Relaxed structures from a DFT study of interstitial Zn at the As core of the 90° Shockley partial in GaAs (F-43m)

They can include metastable forms and reference structures, such as a clean host or a free molecule. Learned potentials proposed many of the starting structures, and made any amorphous part.

The defect in the dipole's cell (As288Ga288Zn, charge -2), relaxed in r2SCAN:
577
Lattice="19.6274 -19.6999 0.0151 21.968 19.6999 -0.0305 0 0 16.0337" pbc="T T T"
As 20.439 -16.822 0.024
Ga 22.726 -15.986 0.019
As 15.676 -13.53 0.013
As 22.624 -13.531 0.01
Ga 17.998 -12.709 0.014
As 10.975 -10.287 0.016
As 17.968 -10.251 0.009
Ga 20.289 -9.431 0.005
As 20.326 -6.976 0.004
Ga 15.698 -6.151 0
Ga 29.501 -6.193 -0.005
Ga 8.599 -6.122 0.014
As 8.51 -3.662 0.019
As 22.763 -3.693 -0.001
Ga 31.834 -3.072 0.03
Ga 3.837 -2.865 0.017
Ga 18.186 -2.878 0.001
As 18.517 -0.433 0
As 38.263 -0.442 0.023
Ga 1.196 0.428 0.042
Ga 20.839 0.413 -0.009
As 35.446 2.835 -0.002
As 21.122 2.863 -0.009
Ga 16.63 3.746 -0.007
Ga 37.757 3.717 -0.005
As 16.704 6.18 -0.014
As 23.57 6.158 -0.013
Ga 32.924 6.908 -0.01
Ga 19 6.98 -0.013
Ga 25.898 6.981 -0.015
As 19.029 9.423 -0.016
As 25.941 9.443 -0.015
Ga 21.324 10.254 -0.017
Ga 28.268 10.262 -0.017
As 21.3 12.707 -0.021
As 28.248 12.727 -0.018
Ga 23.598 13.54 -0.017
As 23.505 15.994 -0.019
Ga 18.881 16.788 -0.013
As 3.513 -0.411 0.089
Ga 7.914 0.403 0.058
As 32.328 -0.677 0.272
Ga 13.873 0.619 0.272
Ga 11.635 0.614 1.309
As 34.526 -0.653 1.579
Ga 12.176 -6.063 1.943
As 12.239 -3.578 1.853
Ga 35.085 -3.04 1.91
As 28.661 -0.429 1.939
As 10.959 2.937 1.895
Ga 8.7 7.026 1.941
As 16.984 -16.809 2.028
Ga 19.291 -15.979 2.031
As 19.168 -13.529 2.019
As 26.043 -13.496 1.988
Ga 14.448 -12.771 2.017
Ga 21.475 -12.707 2.014
As 14.455 -10.283 2.011
As 21.44 -10.254 2.008
As 28.3 -10.244 1.981
Ga 30.606 -9.482 1.991
Ga 9.812 -9.411 2.018
Ga 16.79 -9.446 2.015
Ga 23.743 -9.418 2.005
As 30.593 -7.058 1.998
As 16.835 -6.977 2.019
As 23.773 -6.97 2.002
As 9.829 -6.913 2.012
Ga 32.906 -6.356 2.01
Ga 19.174 -6.159 2.011
Ga 26.08 -6.146 1.992
As 32.872 -3.956 2.027
As 5.039 -3.668 2.031
As 19.3 -3.701 2.018
As 26.174 -3.696 1.992
Ga 21.64 -2.863 2.004
Ga 28.487 -2.888 1.996
Ga 14.68 -2.818 1.98
As 21.924 -0.413 2.01
Ga 17.485 0.4 2.028
Ga 24.271 0.425 1.981
Ga 30.961 0.355 2.001
Ga 39.4 0.463 1.955
As 31.645 2.753 2.018
As 4.239 2.876 2.01
As 17.704 2.857 1.994
As 24.598 2.874 1.985
Ga 34.108 3.49 1.984
Ga 20.007 3.689 2
Ga 26.967 3.678 1.966
Ga 6.491 3.764 1.964
Ga 13.202 3.825 1.963
As 34.089 6.017 2.003
As 20.121 6.146 1.993
As 27.062 6.148 1.981
As 13.263 6.244 1.987
Ga 29.413 6.942 1.972
Ga 15.571 6.981 1.989
Ga 22.43 6.98 1.992
As 15.583 9.413 1.983
As 22.473 9.44 1.991
As 29.452 9.431 1.979
Ga 17.876 10.224 1.985
Ga 24.786 10.271 1.991
As 17.854 12.666 1.976
As 24.769 12.732 1.992
Ga 20.137 13.504 1.982
Ga 27.086 13.57 1.993
As 20.052 15.957 1.976
Ga 22.323 16.81 1.982
As 22.052 19.274 1.99
Ga 7.357 -2.791 2.067
As 15.196 -0.407 2.057
Ga 4.675 0.43 2.087
As 7.053 -0.335 2.211
As 11.75 -0.365 3.634
As 36.257 -3.768 3.944
Ga 11.193 -2.755 3.913
Zn 33.924 -0.178 3.866
Ga 9.854 3.812 3.925
As 9.843 6.243 3.936
As 20.439 -16.824 4.038
Ga 22.732 -15.989 4.032
As 15.661 -13.551 4.025
As 22.618 -13.538 4.019
Ga 17.99 -12.726 4.024
Ga 24.91 -12.704 4.008
As 10.972 -10.29 4.019
As 17.963 -10.268 4.016
As 24.871 -10.257 4.006
Ga 13.29 -9.412 4.006
Ga 20.284 -9.442 4.013
Ga 27.167 -9.441 3.992
As 20.325 -6.987 4.01
As 27.169 -7.005 3.999
As 13.318 -6.918 3.983
Ga 29.469 -6.235 4.003
Ga 15.673 -6.124 4.022
Ga 22.641 -6.147 4.006
Ga 8.677 -6.012 4.022
As 29.489 -3.807 4.012
As 15.77 -3.656 4.031
As 22.762 -3.695 4.005
As 8.707 -3.502 4.032
Ga 31.778 -3.077 4.017
Ga 3.801 -2.876 4.026
Ga 18.152 -2.862 4.019
Ga 25.081 -2.858 4
As 31.684 -0.655 4.044
As 38.412 -0.481 3.957
As 3.462 -0.42 4.038
As 25.346 -0.408 3.999
Ga 1.143 0.423 4.035
Ga 14.047 0.393 4.045
Ga 20.826 0.412 4.036
Ga 27.674 0.423 4.001
As 35.414 2.788 4.039
As 14.274 2.869 3.951
As 21.132 2.863 4.002
As 28.081 2.863 3.998
As 7.572 3.004 3.993
Ga 30.476 3.64 4.015
Ga 16.573 3.672 3.991
Ga 23.465 3.701 3.994
Ga 37.753 3.699 4.007
As 16.679 6.125 3.988
As 30.554 6.117 3.996
As 23.583 6.163 3.993
Ga 32.908 6.908 3.998
Ga 12.135 7.028 3.991
Ga 18.978 6.954 3.996
Ga 25.914 6.99 3.988
As 19.013 9.407 3.991
As 12.13 9.453 3.989
As 25.964 9.46 3.989
Ga 14.446 10.193 3.996
Ga 21.311 10.243 3.995
Ga 28.296 10.298 3.983
As 14.433 12.615 4.001
As 21.282 12.7 3.996
As 28.31 12.783 3.987
Ga 16.698 13.479 3.966
Ga 23.581 13.529 3.994
As 23.475 15.985 3.997
Ga 18.898 16.741 3.984
As 18.486 -0.417 4.081
Ga 8.086 0.618 4.293
Ga 36.321 0.528 4.449
Ga 10.318 0.606 5.332
As 10.937 2.932 5.905
Ga 19.267 -16.006 6.042
As 19.153 -13.549 6.031
As 26.044 -13.492 6.024
Ga 14.436 -12.778 6.028
Ga 21.464 -12.72 6.025
As 14.452 -10.29 6.007
As 21.431 -10.264 6.019
As 28.312 -10.241 5.992
Ga 16.788 -9.457 6.018
Ga 30.614 -9.454 6.005
Ga 9.81 -9.41 6.021
Ga 23.735 -9.424 6.008
As 16.84 -6.991 6.011
As 23.764 -6.973 6.012
As 30.612 -7.027 6.005
As 9.828 -6.915 6.024
Ga 32.915 -6.264 6.006
Ga 19.177 -6.168 6.014
Ga 12.172 -6.065 6.006
Ga 26.072 -6.149 6.006
As 32.916 -3.845 6.016
As 5.015 -3.703 6.016
As 19.306 -3.712 6.01
As 26.161 -3.699 6.012
As 12.227 -3.575 6.004
Ga 35.191 -3.019 5.995
Ga 21.645 -2.872 6.012
Ga 28.466 -2.88 6.02
Ga 7.319 -2.815 6.015
As 21.949 -0.424 6.021
As 28.678 -0.428 6.048
Ga 24.267 0.431 6.012
As 31.615 2.746 6.011
As 4.237 2.882 6.023
As 17.682 2.855 6.006
As 24.587 2.88 6.007
Ga 34.054 3.506 6.035
Ga 13.227 3.721 5.965
Ga 20 3.677 6.003
Ga 26.941 3.702 6.009
Ga 6.499 3.768 6.022
As 34.072 6.028 6.004
As 20.117 6.137 5.999
As 13.252 6.17 5.981
As 27.054 6.166 6.001
Ga 15.558 6.945 5.991
Ga 8.709 7.021 5.957
Ga 22.43 6.969 5.999
Ga 29.396 6.979 5.997
As 15.584 9.38 5.991
As 22.47 9.428 5.997
As 29.444 9.455 5.996
Ga 17.868 10.229 5.99
Ga 24.784 10.255 5.995
As 17.839 12.681 5.985
As 24.759 12.714 5.994
Ga 20.125 13.515 6.003
Ga 27.074 13.543 5.989
As 20.028 15.971 6.016
Ga 22.31 16.814 6.006
As 22.039 19.277 6.041
As 16.952 -16.853 6.05
Ga 14.636 -2.789 6.058
As 34.982 -0.596 6.056
As 6.769 -0.402 6.095
Ga 31.024 0.3 6.148
Ga 4.497 0.42 6.065
Ga 17.305 0.41 6.079
Ga 39.316 0.387 6.088
As 14.913 -0.337 6.2
As 10.204 -0.389 7.636
Ga 10.819 -2.779 7.912
Ga 9.868 3.782 7.925
As 20.439 -16.828 8.046
Ga 22.726 -15.989 8.037
As 15.646 -13.569 8.033
As 22.622 -13.534 8.028
Ga 17.972 -12.731 8.032
Ga 24.903 -12.667 8.015
As 10.97 -10.281 8.029
As 17.955 -10.268 8.027
As 24.875 -10.227 8.012
Ga 13.299 -9.438 8.012
Ga 20.278 -9.442 8.023
Ga 27.178 -9.42 7.994
As 13.349 -6.961 7.988
As 20.318 -6.985 8.024
As 27.196 -6.98 8.004
Ga 15.697 -6.153 8.017
Ga 22.637 -6.151 8.02
Ga 29.5 -6.192 8.006
Ga 8.599 -6.123 8.03
As 29.555 -3.758 8.002
As 36.26 -3.808 8.034
As 8.511 -3.664 8.035
As 15.826 -3.695 8.012
As 22.752 -3.697 8.025
Ga 3.832 -2.869 8.035
Ga 18.186 -2.879 8.02
Ga 25.073 -2.859 8.023
Ga 31.827 -2.918 8.001
As 32.285 -0.55 7.989
As 18.521 -0.434 8.021
As 25.316 -0.407 8.04
Ga 20.846 0.411 8.02
As 35.356 2.811 8.04
As 7.627 2.884 8.001
As 21.125 2.862 8.013
As 28.08 2.865 8.017
As 14.35 3.001 8.003
Ga 16.634 3.745 8.009
Ga 23.457 3.696 8.019
Ga 30.48 3.659 8.008
Ga 37.705 3.666 8.018
As 30.55 6.132 8.005
As 9.836 6.216 7.956
As 16.706 6.179 8.004
As 23.573 6.156 8.01
Ga 32.905 6.919 8.008
Ga 12.132 6.998 7.981
Ga 19 6.986 8
Ga 25.903 6.976 8.014
As 12.127 9.429 7.987
As 19.025 9.433 7.996
As 25.942 9.438 8.007
Ga 14.439 10.18 7.987
Ga 21.323 10.255 8.001
Ga 28.268 10.259 8.009
As 14.425 12.602 7.98
As 21.295 12.707 8.002
As 28.249 12.724 8.003
Ga 16.694 13.453 8.005
Ga 23.595 13.536 8.001
As 23.499 15.99 8.003
Ga 18.862 16.804 8.022
As 3.503 -0.415 8.113
As 38.11 -0.447 8.067
Ga 1.181 0.421 8.081
Ga 7.918 0.402 8.076
Ga 27.633 0.425 8.053
Ga 35.678 0.378 8.201
Ga 13.875 0.619 8.286
Ga 11.637 0.614 9.323
As 12.239 -3.577 9.868
Ga 31.073 0.33 9.852
As 10.96 2.936 9.911
As 16.968 -16.834 10.039
Ga 19.271 -15.989 10.04
As 19.162 -13.537 10.032
As 26.045 -13.493 10.004
Ga 14.445 -12.765 10.039
Ga 21.469 -12.71 10.028
As 14.456 -10.279 10.025
As 21.44 -10.256 10.024
As 28.304 -10.239 9.995
Ga 30.609 -9.473 10.006
Ga 9.81 -9.406 10.037
Ga 16.79 -9.444 10.033
Ga 23.744 -9.417 10.022
As 16.835 -6.975 10.036
As 23.78 -6.968 10.02
As 30.603 -7.048 10.007
As 9.829 -6.91 10.028
Ga 32.912 -6.333 9.997
Ga 19.173 -6.159 10.031
Ga 12.176 -6.062 9.958
Ga 26.088 -6.14 10.012
As 32.885 -3.935 9.963
As 5.04 -3.67 10.047
As 19.298 -3.7 10.039
As 26.19 -3.691 10.018
Ga 35.107 -3.035 10.049
Ga 21.638 -2.862 10.033
Ga 28.506 -2.878 10.004
Ga 14.679 -2.818 9.995
As 28.747 -0.428 10.039
Ga 17.483 0.401 10.045
Ga 39.317 0.414 10.002
As 31.648 2.764 9.99
As 4.242 2.876 10.025
As 17.704 2.858 10.013
As 24.596 2.876 10.029
Ga 34.084 3.544 10.036
Ga 20.006 3.691 10.019
Ga 26.966 3.683 10.044
Ga 6.493 3.766 9.98
Ga 13.203 3.824 9.979
As 20.121 6.147 10.006
As 34.078 6.054 10.016
As 13.264 6.243 10.005
As 27.062 6.153 10.023
Ga 29.412 6.948 10.034
Ga 8.702 7.031 9.957
Ga 15.572 6.98 10.007
Ga 22.43 6.981 10.013
As 15.583 9.412 10.003
As 22.473 9.44 10.008
As 29.452 9.435 10.016
Ga 17.876 10.224 10.005
Ga 24.786 10.271 10.01
As 17.851 12.665 10.006
As 24.769 12.732 10.009
Ga 20.129 13.514 10.003
Ga 27.087 13.568 10.012
As 20.037 15.966 10.005
Ga 22.31 16.812 10.002
As 22.004 19.269 10.009
Ga 7.359 -2.793 10.083
As 15.195 -0.407 10.073
As 21.916 -0.412 10.053
Ga 4.68 0.43 10.101
Ga 24.259 0.427 10.063
As 7.057 -0.336 10.227
As 34.658 -0.631 10.264
As 11.749 -0.365 11.649
As 32.346 -0.633 11.687
Ga 11.193 -2.755 11.929
Ga 9.854 3.814 11.94
As 20.437 -16.821 12.044
Ga 22.73 -15.984 12.043
As 15.675 -13.547 12.035
As 22.623 -13.531 12.032
Ga 17.993 -12.718 12.036
Ga 24.915 -12.694 12.022
As 10.973 -10.275 12.039
As 17.971 -10.26 12.031
As 24.884 -10.244 12.021
Ga 13.295 -9.402 12.02
Ga 20.29 -9.436 12.028
Ga 27.183 -9.42 12.006
As 20.333 -6.981 12.027
As 27.205 -6.978 12.013
As 13.319 -6.911 11.999
Ga 29.51 -6.182 12.009
Ga 15.674 -6.119 12.038
Ga 22.65 -6.142 12.024
Ga 8.678 -6.012 12.041
As 36.273 -3.802 12.037
As 15.767 -3.653 12.048
As 22.776 -3.691 12.024
As 29.551 -3.743 12.019
As 8.709 -3.502 12.048
Ga 31.864 -3.03 11.958
Ga 3.802 -2.873 12.038
Ga 18.148 -2.86 12.038
Ga 25.098 -2.849 12.028
As 3.461 -0.417 12.044
As 25.417 -0.408 12.04
As 38.285 -0.438 12.019
Ga 1.141 0.424 12.034
Ga 35.977 0.379 12.022
As 28.13 2.825 12.043
As 35.431 2.812 12.008
As 14.272 2.868 11.968
As 21.127 2.867 12.024
As 7.572 3.005 12.009
Ga 30.546 3.562 12.032
Ga 16.57 3.673 12.009
Ga 23.46 3.707 12.027
Ga 37.736 3.695 12.005
As 16.677 6.126 12.007
As 30.584 6.07 12.037
As 9.844 6.245 11.952
As 23.58 6.168 12.016
Ga 18.977 6.949 12.011
Ga 32.918 6.929 12.018
Ga 12.135 7.031 12.007
Ga 25.91 6.999 12.017
As 19.016 9.399 12.005
As 12.13 9.457 12.005
As 25.964 9.467 12.012
Ga 14.442 10.206 12.009
Ga 21.31 10.245 12.01
Ga 28.297 10.303 12.012
As 14.428 12.63 12.004
As 21.284 12.7 12.008
As 28.31 12.786 12.009
Ga 16.707 13.461 12.014
Ga 23.581 13.533 12.009
As 23.478 15.987 12.009
Ga 18.885 16.798 12.006
As 18.473 -0.414 12.102
Ga 14.045 0.392 12.061
Ga 20.807 0.417 12.063
Ga 27.803 0.357 12.145
Ga 8.088 0.62 12.308
Ga 10.319 0.608 13.348
As 10.936 2.933 13.922
Ga 19.272 -15.992 14.05
As 19.164 -13.536 14.043
As 26.045 -13.488 14.04
Ga 14.487 -12.724 14.034
Ga 21.472 -12.711 14.039
As 14.475 -10.252 14.022
As 21.44 -10.255 14.034
As 28.314 -10.236 14.008
Ga 9.812 -9.411 14.043
Ga 16.807 -9.434 14.032
Ga 23.744 -9.416 14.022
Ga 30.615 -9.445 14.02
As 16.85 -6.974 14.026
As 23.781 -6.967 14.026
As 30.615 -7.015 14.021
As 9.828 -6.915 14.045
Ga 32.919 -6.261 14.018
Ga 19.185 -6.158 14.029
Ga 12.172 -6.064 14.024
Ga 26.091 -6.141 14.018
As 32.9 -3.833 14.014
As 5.016 -3.697 14.03
As 19.311 -3.704 14.025
As 26.201 -3.698 14.021
As 12.225 -3.575 14.022
Ga 21.65 -2.866 14.025
Ga 35.132 -2.933 14.014
Ga 7.321 -2.813 14.03
Ga 28.49 -2.803 14.015
As 29.107 -0.46 14.028
As 34.977 -0.463 14.012
As 21.952 -0.419 14.032
Ga 32.612 0.335 13.995
Ga 24.275 0.425 14.014
Ga 39.34 0.422 14.039
As 31.879 2.738 14.018
As 4.235 2.885 14.036
As 17.676 2.855 14.024
As 24.604 2.877 14.022
Ga 34.205 3.634 14.013
Ga 13.226 3.722 13.982
Ga 19.993 3.679 14.02
Ga 26.971 3.698 14.018
Ga 6.498 3.771 14.037
As 20.113 6.138 14.017
As 34.138 6.112 14.017
As 13.25 6.171 13.997
As 27.061 6.164 14.018
Ga 8.709 7.026 13.972
Ga 15.554 6.952 14.008
Ga 22.423 6.974 14.016
Ga 29.413 6.956 14.015
As 15.58 9.389 14.006
As 22.468 9.432 14.012
As 29.451 9.44 14.015
Ga 17.876 10.205 14.009
Ga 24.78 10.262 14.013
As 17.859 12.646 14.005
As 24.76 12.72 14.009
Ga 20.132 13.518 14.013
Ga 27.074 13.55 14.005
As 20.04 15.975 14.014
Ga 22.316 16.823 14.017
As 22.048 19.287 14.037
As 16.965 -16.828 14.05
Ga 14.633 -2.789 14.076
As 6.771 -0.4 14.106
Ga 4.498 0.423 14.072
Ga 17.294 0.412 14.098
As 14.905 -0.337 14.219
As 10.202 -0.388 15.654
Ga 10.818 -2.778 15.93
Ga 27.741 0.36 15.869
Ga 9.867 3.783 15.941
Ga 24.905 -12.666 16.033
As 24.877 -10.226 16.03
Ga 13.303 -9.436 16.03
Ga 27.18 -9.42 16.013
As 13.35 -6.959 16.007
As 27.198 -6.981 16.022
Ga 22.645 -6.145 16.031
As 29.527 -3.758 16.017
As 36.274 -3.818 15.984
As 15.825 -3.694 16.029
Ga 25.086 -2.854 16.013
As 25.376 -0.41 16.003
Ga 35.976 0.425 15.987
As 28.126 2.823 15.997
As 7.625 2.886 16.017
As 14.348 3 16.02
Ga 30.547 3.564 15.996
Ga 23.455 3.698 16.018
As 30.583 6.069 15.999
As 9.835 6.218 15.972
Ga 12.132 7.001 15.997
As 12.126 9.434 16.001
Ga 14.437 10.193 16.005
As 14.423 12.621 16.004
Ga 16.705 13.444 15.997
